Relaxed structures: YNb2Pd9

One point defect at a time was put into YNb2Pd9: Pd vacancy (site 3 of 4); Y-on-Pd antisite (site 3 of 4); Pd vacancy (site 4 of 4). The perfect cell has 24 atoms. Its lattice was held, and the atoms relaxed.

YNb2Pd9 (I4/mmm), relaxed in r2SCAN+D3(BJ)-ATM:
{"group": "I4/mmm", "cell": {"a": 3.957, "c": 24.287}, "sites": [["Nb", "4e", 0, 0, 0.3322], ["Pd", "2b", 0, 0, 0.5], ["Pd", "4d", 0, 0.5, 0.25], ["Pd", "4e", 0, 0, 0.17], ["Pd", "8g", 0, 0.5, 0.091], ["Y", "2a", 0, 0, 0]]}

A neutral Pd vacancy (site 3 of 4) in YNb2Pd9 (I4/mmm), 24-atom cell, relaxed in r2SCAN:
23
Lattice="-3.9684 -3.9684 0 -3.9684 3.9684 0 -1.9842 1.9842 -12.1788" pbc="T T T"
Pd -3.968 3.968 -12.153
Pd -3.968 0 -12.147
Y -5.953 1.984 -12.118
Pd -5.953 -0.042 -9.89
Pd -7.979 1.984 -9.89
Pd -3.926 1.984 -9.89
Pd -5.952 4.01 -9.89
Nb -3.968 0 -8.081
Nb -3.968 3.968 -8.081
Pd -5.953 1.984 -8.041
Pd -4 -1.985 -6.151
Pd -5.953 -0.032 -6.151
Pd -1.984 0.032 -6.151
Pd -3.937 1.985 -6.151
Pd -3.968 0 -4.174
Pd -3.968 3.968 -4.167
Nb -5.953 1.984 -4.111
Nb -1.984 1.984 -4.112
Pd -3.964 -1.981 -2.232
Pd -5.949 0.004 -2.232
Pd -1.988 -0.004 -2.232
Pd -3.973 1.981 -2.232
Y -3.968 3.968 -0.004

A neutral Pd vacancy (site 3 of 4) in YNb2Pd9 (I4/mmm), 24-atom cell, relaxed in PBEsol:
23
Lattice="-3.9391 -3.9391 0 -3.9391 3.9391 0 -1.9696 1.9696 -12.0851" pbc="T T T"
Pd -3.939 0 -12.056
Pd -3.939 3.939 -12.061
Y -5.909 1.97 -12.027
Pd -5.909 -0.039 -9.827
Pd -7.917 1.969 -9.827
Pd -3.9 1.97 -9.827
Pd -5.909 3.978 -9.827
Nb -3.939 0 -8.022
Pd -5.909 1.97 -7.985
Nb -3.939 3.939 -8.022
Pd -3.968 -1.97 -6.1
Pd -5.909 -0.029 -6.1
Pd -1.969 0.029 -6.1
Pd -3.91 1.97 -6.1
Pd -3.939 0 -4.134
Nb -5.909 1.97 -4.08
Nb -1.97 1.97 -4.079
Pd -3.939 3.939 -4.128
Pd -3.935 -1.966 -2.205
Pd -5.906 0.004 -2.205
Pd -1.973 -0.004 -2.205
Pd -3.943 1.966 -2.205
Y 0 0 -0.002

A neutral Pd vacancy (site 3 of 4) in YNb2Pd9 (I4/mmm), 24-atom cell, relaxed in r2SCAN+D3(BJ)-ATM:
23
Lattice="-3.957 -3.957 0 -3.957 3.957 0 -1.9785 1.9785 -12.1436" pbc="T T T"
Pd -3.957 0 -12.112
Y -5.935 1.978 -12.083
Pd -3.957 3.957 -12.118
Pd -5.936 -0.042 -9.865
Pd -7.956 1.978 -9.865
Pd -3.915 1.979 -9.865
Pd -5.935 3.999 -9.865
Nb -3.957 0 -8.057
Nb -3.957 3.957 -8.057
Pd -5.935 1.978 -8.019
Pd -3.989 -1.979 -6.134
Pd -5.936 -0.032 -6.134
Pd -1.978 0.032 -6.134
Pd -3.925 1.979 -6.134
Pd -3.957 0 -4.161
Pd -3.957 3.957 -4.154
Nb -5.935 1.978 -4.1
Nb -1.978 1.978 -4.1
Pd -3.953 -1.975 -2.221
Pd -5.932 0.004 -2.221
Pd -1.982 -0.004 -2.221
Pd -3.961 1.975 -2.221
Y -3.957 3.957 -0.004

A neutral Y-on-Pd antisite (site 3 of 4) in YNb2Pd9 (I4/mmm), 24-atom cell, relaxed in r2SCAN:
24
Lattice="-3.9684 -3.9684 0 -3.9684 3.9684 0 -1.9842 1.9842 -12.1788" pbc="T T T"
Y -1.984 1.984 -12.172
Pd -5.952 0.039 -10.036
Pd -7.898 1.984 -10.036
Pd -4.007 1.984 -10.036
Pd -5.953 3.93 -10.036
Nb -3.968 0 -8.064
Y -1.984 1.984 -8.104
Nb -3.968 3.968 -8.066
Pd -5.953 1.984 -8.04
Pd -3.953 -1.984 -6.04
Pd -5.952 0.015 -6.04
Pd -1.984 -0.015 -6.04
Pd -3.983 1.984 -6.04
Pd -3.968 0 -4.114
Nb -1.984 1.984 -4.089
Pd -3.968 3.968 -4.113
Nb -5.953 1.984 -3.99
Pd -3.972 -1.99 -2.203
Pd -5.958 -0.004 -2.203
Pd -1.978 0.004 -2.203
Pd -3.965 1.99 -2.203
Y -3.968 0 -0.06
Pd -5.953 1.984 -0.017
Pd -1.984 1.984 -0.021

A neutral Y-on-Pd antisite (site 3 of 4) in YNb2Pd9 (I4/mmm), 24-atom cell, relaxed in PBEsol:
24
Lattice="-3.9391 -3.9391 0 -3.9391 3.9391 0 -1.9696 1.9696 -12.0851" pbc="T T T"
Y -1.97 1.97 -12.078
Pd -5.909 0.036 -9.965
Pd -7.842 1.97 -9.965
Pd -3.975 1.969 -9.965
Pd -5.909 3.903 -9.965
Nb -3.939 0 -8.008
Pd -5.909 1.97 -7.983
Y -1.97 1.97 -8.04
Nb -3.939 3.939 -8.01
Pd -3.925 -1.969 -5.994
Pd -5.908 0.014 -5.994
Pd -1.97 -0.014 -5.994
Pd -3.954 1.969 -5.994
Pd -3.939 0 -4.076
Nb -1.97 1.97 -4.054
Pd -3.939 3.939 -4.075
Nb -5.909 1.97 -3.966
Pd -3.942 -1.975 -2.178
Pd -5.914 -0.003 -2.178
Pd -1.964 0.003 -2.178
Pd -3.936 1.975 -2.178
Y -3.939 0 -0.056
Pd -5.909 1.97 -0.017
Pd -1.97 1.97 -0.022

A neutral Y-on-Pd antisite (site 3 of 4) in YNb2Pd9 (I4/mmm), 24-atom cell, relaxed in r2SCAN+D3(BJ)-ATM:
24
Lattice="-3.957 -3.957 0 -3.957 3.957 0 -1.9785 1.9785 -12.1436" pbc="T T T"
Y -1.978 1.978 -12.137
Pd -5.935 0.038 -10.011
Pd -7.876 1.979 -10.011
Pd -3.995 1.978 -10.011
Pd -5.936 3.919 -10.011
Y -1.978 1.978 -8.082
Nb -3.957 0 -8.041
Pd -5.935 1.978 -8.017
Nb -3.957 3.957 -8.042
Pd -3.942 -1.978 -6.022
Pd -5.935 0.015 -6.022
Pd -1.979 -0.015 -6.022
Pd -3.972 1.978 -6.022
Pd -3.957 0 -4.1
Nb -1.978 1.978 -4.077
Pd -3.957 3.957 -4.1
Nb -5.935 1.978 -3.98
Pd -3.961 -1.984 -2.193
Pd -5.941 -0.004 -2.193
Pd -1.973 0.004 -2.193
Pd -3.953 1.984 -2.193
Y -3.957 0 -0.059
Pd -5.935 1.978 -0.018
Pd -1.978 1.978 -0.022

A neutral Pd vacancy (site 4 of 4) in YNb2Pd9 (I4/mmm), 24-atom cell, relaxed in r2SCAN:
23
Lattice="-3.9684 -3.9684 0 -3.9684 3.9684 0 -1.9842 1.9842 -12.1788" pbc="T T T"
Pd -7.869 3.968 -12.161
Pd -4.036 3.969 -12.161
Y -5.95 -1.9 -12.11
Y -5.955 1.9 -12.11
Pd -7.937 1.984 -9.96
Pd -3.968 1.984 -9.96
Pd -5.953 3.968 -9.931
Pd -5.952 -1.86 -8.089
Nb -7.917 0.001 -8.112
Nb -3.988 -0.001 -8.112
Pd -5.953 1.86 -8.089
Pd -5.953 3.968 -6.184
Pd -5.953 0 -6.062
Pd -7.937 1.984 -6.108
Pd -3.968 1.984 -6.112
Pd -3.941 0.002 -4.145
Nb -5.946 1.994 -4.08
Nb -1.991 1.974 -4.08
Pd -3.996 3.966 -4.145
Pd -3.968 -1.984 -2.212
Pd -5.953 0 -2.22
Pd -1.984 0 -2.188
Pd -3.968 1.984 -2.203

A neutral Pd vacancy (site 4 of 4) in YNb2Pd9 (I4/mmm), 24-atom cell, relaxed in PBEsol:
23
Lattice="-3.9391 -3.9391 0 -3.9391 3.9391 0 -1.9696 1.9696 -12.0851" pbc="T T T"
Pd -7.801 3.939 -12.073
Pd -4.016 3.939 -12.073
Y -5.907 -1.875 -12.015
Y -5.91 1.875 -12.015
Pd -7.878 1.97 -9.894
Pd -3.939 1.97 -9.893
Pd -5.909 3.939 -9.871
Nb -7.858 0.001 -8.051
Nb -3.959 -0.001 -8.051
Pd -5.908 -1.866 -8.028
Pd -5.91 1.866 -8.028
Pd -7.878 1.97 -6.06
Pd -3.939 1.97 -6.064
Pd -5.909 3.939 -6.124
Pd -5.909 0 -6.028
Pd -3.92 0.002 -4.106
Pd -3.958 3.937 -4.106
Nb -5.902 1.978 -4.049
Nb -1.977 1.961 -4.049
Pd -3.939 -1.97 -2.187
Pd -5.909 0 -2.189
Pd -1.97 0 -2.167
Pd -3.939 1.97 -2.177

A neutral Pd vacancy (site 4 of 4) in YNb2Pd9 (I4/mmm), 24-atom cell, relaxed in r2SCAN+D3(BJ)-ATM:
23
Lattice="-3.957 -3.957 0 -3.957 3.957 0 -1.9785 1.9785 -12.1436" pbc="T T T"
Y -5.933 -1.892 -12.074
Y -5.938 1.892 -12.074
Pd -7.847 3.957 -12.126
Pd -4.024 3.957 -12.126
Pd -7.914 1.978 -9.937
Pd -3.957 1.978 -9.936
Pd -5.935 3.957 -9.907
Pd -5.935 -1.857 -8.068
Nb -7.892 0.001 -8.089
Nb -3.978 -0.001 -8.089
Pd -5.936 1.857 -8.068
Pd -5.935 3.957 -6.164
Pd -7.914 1.978 -6.09
Pd -3.957 1.978 -6.094
Pd -5.935 0 -6.046
Pd -3.93 0.002 -4.132
Nb -5.929 1.989 -4.069
Nb -1.985 1.968 -4.069
Pd -3.984 3.955 -4.132
Pd -3.957 -1.978 -2.201
Pd -5.935 0 -2.209
Pd -1.978 0 -2.178
Pd -3.957 1.978 -2.192
